Relaxed structures: Fm-3m CaTe(100) on P4mm BaTiO3(100)

4 cells of CaTe(100) on 5 of BaTiO3(100), with [01-1] along [02-1]; the film is strained by +0.4% and −1.1% in the plane and +0.4% along its normal. The learned potential PET-MAD placed the film on the substrate, for up to three pairs of terminations. DFT then relaxed up to 6 Å on each side of the interface, with the rest of the substrate held and the rest of the film rigid, and the same atoms of each slab alone.

The strained slab of Fm-3m CaTe(100) alone (24 Ca and 24 Te atoms), relaxed in r2SCAN+rVV10:
48
Lattice="-7.9523 4.0379 0 -3.9762 -8.0758 0 0 0 30.24" pbc="T T F"
Te -2.938 -5.028 7.105
Te -6.911 -3.011 7.106
Te -0.948 -0.989 7.106
Te -4.921 1.03 7.105
Ca -5.917 -6.039 7.279
Ca -9.893 -4.02 7.278
Ca -3.928 -2.001 7.279
Ca -7.905 0.017 7.275
Ca -2.935 -5.029 10.311
Ca -6.91 -3.011 10.311
Ca -0.946 -0.991 10.311
Ca -4.922 1.028 10.311
Te -5.918 -6.037 10.369
Te -9.894 -4.018 10.369
Te -3.93 -1.999 10.368
Te -7.906 0.02 10.37
Ca -5.917 -6.038 13.525
Te -2.935 -5.029 13.525
Ca -9.893 -4.019 13.525
Te -6.911 -3.01 13.525
Ca -3.929 -2 13.525
Te -0.947 -0.991 13.525
Ca -7.905 0.019 13.525
Te -4.923 1.028 13.525
Te -5.917 -6.038 16.716
Ca -2.935 -5.029 16.716
Te -9.893 -4.019 16.716
Ca -6.911 -3.01 16.716
Te -3.929 -2 16.716
Ca -0.947 -0.991 16.716
Te -7.905 0.019 16.716
Ca -4.923 1.028 16.716
Ca -5.912 -6.035 19.925
Te -2.933 -5.025 19.872
Ca -9.888 -4.016 19.925
Te -6.909 -3.006 19.872
Ca -3.924 -1.997 19.925
Te -0.945 -0.987 19.872
Ca -7.9 0.022 19.925
Te -4.921 1.032 19.872
Ca -2.933 -5.028 22.966
Ca -6.909 -3.009 22.966
Ca -0.945 -0.99 22.966
Ca -4.921 1.029 22.966
Te -5.916 -6.037 23.135
Te -9.892 -4.018 23.135
Te -3.928 -1.999 23.135
Te -7.904 0.02 23.135

The interface (25 Ba, 24 Ca, 75 O, 24 Te and 25 Ti atoms), relaxed in r2SCAN+rVV10:
173
Lattice="-7.9523 4.0379 0 -3.9762 -8.0758 0 0 0 51.2" pbc="T T F"
O -3.88 -6.147 6.899
O -9.894 -4.188 6.92
O -5.917 -4.189 6.92
O -7.856 -2.109 6.899
O -3.88 -2.109 6.899
O -9.893 -0.151 6.92
O -5.917 -0.151 6.92
O -1.941 -0.151 6.92
O -7.856 1.929 6.899
O -3.88 1.929 6.899
Ti -6.04 -5.98 7.031
Ti -10.016 -1.942 7.031
Ti -6.04 -1.942 7.031
Ti -2.064 -1.942 7.031
Ti -6.04 2.096 7.031
Ba -7.971 -4.029 8.831
Ba -3.995 -4.029 8.831
Ba -7.971 0.009 8.831
Ba -3.995 0.009 8.831
Ba -0.019 0.009 8.831
O -5.942 -6.109 8.911
O -9.918 -2.072 8.911
O -5.942 -2.072 8.911
O -1.966 -2.072 8.911
O -5.942 1.966 8.911
O -3.928 -6.114 10.898
Ti -6.033 -5.975 10.916
O -9.921 -4.141 10.901
O -5.945 -4.141 10.901
O -7.904 -2.076 10.898
O -3.928 -2.076 10.898
Ti -10.009 -1.937 10.916
Ti -6.033 -1.937 10.916
Ti -2.057 -1.937 10.916
O -9.921 -0.103 10.901
O -5.945 -0.103 10.901
O -1.969 -0.103 10.901
O -7.904 1.962 10.898
O -3.928 1.962 10.898
Ti -6.033 2.101 10.916
Ba -3.976 -8.063 12.884
O -5.964 -6.101 12.884
Ba -7.952 -4.025 12.884
Ba -3.976 -4.025 12.884
O -9.94 -2.064 12.884
O -5.964 -2.063 12.884
O -1.988 -2.063 12.884
Ba -7.952 0.013 12.884
Ba -3.976 0.013 12.884
O -5.964 1.974 12.884
O -3.976 -6.101 14.872
Ti -5.964 -5.989 14.872
O -9.94 -4.123 14.872
O -5.964 -4.123 14.872
O -7.952 -2.064 14.872
O -3.976 -2.063 14.872
Ti -9.94 -1.951 14.872
Ti -5.964 -1.951 14.872
Ti -1.988 -1.951 14.872
O -9.94 -0.085 14.872
O -5.964 -0.085 14.872
O -1.988 -0.085 14.872
O -7.952 1.974 14.872
O -3.976 1.974 14.872
Ti -5.964 2.087 14.872
Ba -3.976 -8.063 16.86
O -5.964 -6.101 16.86
Ba -7.952 -4.025 16.86
Ba -3.976 -4.025 16.86
O -9.94 -2.064 16.86
O -5.964 -2.063 16.86
O -1.988 -2.063 16.86
Ba -7.952 0.013 16.86
Ba -3.976 0.013 16.86
O -5.964 1.974 16.86
O -3.976 -6.101 18.848
Ti -5.964 -5.989 18.848
O -9.94 -4.123 18.848
O -5.964 -4.123 18.848
O -7.952 -2.064 18.848
O -3.976 -2.063 18.848
Ti -9.94 -1.951 18.848
Ti -5.964 -1.951 18.848
Ti -1.988 -1.951 18.848
O -9.94 -0.085 18.848
O -5.964 -0.085 18.848
O -1.988 -0.085 18.848
O -7.952 1.974 18.848
O -3.976 1.974 18.848
Ti -5.964 2.087 18.848
Ba -7.978 -3.993 20.824
Ba -3.94 -4.003 20.826
O -9.966 -2.066 20.816
O -5.962 -2.084 20.812
O -1.986 -2.045 20.815
Ba -7.956 0.012 20.825
Ba -4.013 -0.021 20.822
O -5.941 1.975 20.815
Ba -7.926 4.007 20.824
O -5.965 -6.097 20.865
Ti -5.966 -6.042 22.684
O -9.933 -4.1 22.829
O -7.949 -2.053 22.847
O -3.971 -2.05 22.818
O -7.952 1.984 22.85
O -4.035 -6.111 22.933
O -5.962 -4.171 22.924
Ti -9.912 -1.991 22.908
Ti -2.019 -1.983 22.911
Ti -5.949 -1.942 22.903
O -9.942 -0.069 22.863
O -5.968 -0.059 22.856
O -1.989 -0.014 22.929
O -3.916 1.967 22.934
Ti -5.996 2.089 22.906
O -9.916 -2.107 24.743
O -2.02 -2.089 24.742
O -5.926 -2.044 24.74
O -5.988 2.005 24.746
Ba -3.995 -4.093 24.791
Ba -7.896 -4.047 24.792
Ba -7.959 0.019 24.767
Ba -0.044 0.021 24.811
Ba -3.975 0.063 24.818
O -5.963 -6.097 25.573
Ca -5.961 -6.08 27.704
Te -2.94 -5.042 28.292
Te -6.983 -3.014 28.295
Te -0.959 -1.078 28.292
Te -5.002 0.951 28.306
Ca -9.935 -4.065 28.59
Ca -3.971 -2.046 28.581
Ca -7.948 -0.029 28.682
Te -5.96 -6.084 31.53
Ca -3.02 -5.083 31.544
Ca -6.941 -3.104 31.545
Ca -1.001 -0.988 31.544
Ca -4.923 0.991 31.548
Te -9.936 -4.064 31.626
Te -3.971 -2.046 31.623
Te -7.948 -0.027 31.673
Ca -5.96 -6.083 34.764
Te -2.978 -5.074 34.764
Ca -9.936 -4.064 34.764
Te -6.954 -3.055 34.764
Ca -3.972 -2.046 34.764
Te -0.99 -1.036 34.764
Ca -7.948 -0.027 34.764
Te -4.966 0.983 34.764
Te -5.96 -6.083 37.955
Ca -2.978 -5.074 37.955
Te -9.936 -4.064 37.955
Ca -6.954 -3.055 37.955
Te -3.972 -2.046 37.955
Ca -0.99 -1.036 37.955
Te -7.948 -0.027 37.955
Ca -4.966 0.983 37.955
Te -2.976 -5.07 41.111
Te -6.952 -3.051 41.111
Te -0.988 -1.032 41.111
Te -4.964 0.986 41.111
Ca -5.955 -6.08 41.164
Ca -9.931 -4.061 41.164
Ca -3.967 -2.042 41.164
Ca -7.943 -0.023 41.164
Ca -2.976 -5.074 44.206
Ca -6.952 -3.054 44.206
Ca -0.988 -1.036 44.206
Ca -4.964 0.983 44.206
Te -5.959 -6.082 44.374
Te -9.935 -4.063 44.374
Te -3.971 -2.044 44.374
Te -7.947 -0.025 44.374
